Relaxed point defects in YCaFeNbO6 (P21)

Each is one defect in a periodic cell, named by the atoms that it adds and removes. Nearby atoms may have rearranged, and its site needn't be the most stable one. Unless it was free, the lattice is the bulk crystal's, which may come from another functional.

One Nb vacancy (Ca8Fe8Nb7O48Y8, net moment 0.2 μB), relaxed in r2SCAN:
79
Lattice="10.8054 0 -0.1026 5.5043 5.7192 -7.7445 -5.5043 5.7192 7.7445" pbc="T T T"
O 13.816 4.631 -6.359
O 8.413 4.654 -6.274
Nb 12.187 5.722 -5.852
Nb 6.771 5.736 -5.776
O 10.569 6.787 -5.616
O 11.206 4.069 -5.469
O 5.152 6.782 -5.529
O 5.82 4.068 -5.401
Ca 9.522 5.447 -3.981
O 12.72 5.941 -3.996
O 3.529 3.067 -3.864
O 9.036 3.077 -3.931
Ca 4.144 5.402 -3.947
O 7.272 5.959 -3.915
Ca 11.677 8.198 -3.739
Ca 7.097 8.333 -3.749
O 5.701 3.935 -2.335
O 11.188 3.855 -2.293
O 10.552 6.607 -2.332
O 4.944 6.802 -2.293
O 5.717 9.603 -2.346
Nb 9.498 2.887 -2.065
Nb 4.107 2.868 -2.021
Fe 12.145 5.712 -2.043
Fe 6.668 5.792 -1.973
Nb 4.083 8.591 -2.034
O 7.85 1.837 -1.59
O 8.417 4.513 -1.573
O 2.502 1.733 -1.454
O 3.033 4.498 -1.465
O 7.661 7.332 -1.547
O 3.137 10.266 -1.456
O 2.449 7.47 -1.447
Y 9.374 6.318 -0.369
Y 1.233 8.973 -0.159
Y 7.041 8.992 -0.238
Y 9.354 0.385 -0.078
O 4.703 2.612 -0.091
O 10.029 2.651 -0.088
O 6.081 5.437 -0.068
O 4.736 8.345 -0.07
Y 3.932 0.389 0.027
Y 1.412 3.238 -0.016
Y 6.897 3.277 -0.043
O 0.749 5.464 0.02
Y 3.943 6.152 -0.005
O 6.06 11.182 -0.042
O 0.754 11.257 0.026
O 9.995 8.388 0.055
O 7.776 1.607 1.266
O 2.928 4.568 1.344
O 8.367 4.681 1.326
O 7.709 7.394 1.336
O 2.373 1.675 1.399
O 2.35 7.381 1.384
Fe 4.043 8.599 1.819
Fe 4.074 2.967 1.852
Nb 6.706 5.731 1.891
Fe -1.375 2.886 1.97
Nb 1.301 5.725 1.97
Fe -1.37 8.561 1.956
O 5.856 3.943 2.119
O 5.067 6.723 2.19
O 0.373 4.008 2.312
O -0.252 6.805 2.339
O 3.735 2.986 3.636
O 7.264 5.983 3.733
Ca 6.56 8.244 3.738
Ca -1.327 5.347 3.789
O 1.876 5.899 3.799
Ca 1.268 8.245 3.826
O -2.007 3.044 3.886
Ca 4.053 5.114 4.249
O -0.429 6.889 5.356
O 4.985 6.903 5.416
O 5.844 4.107 5.454
Fe -4.108 5.738 5.779
Fe 1.23 5.786 5.77
O 2.78 4.774 6.245
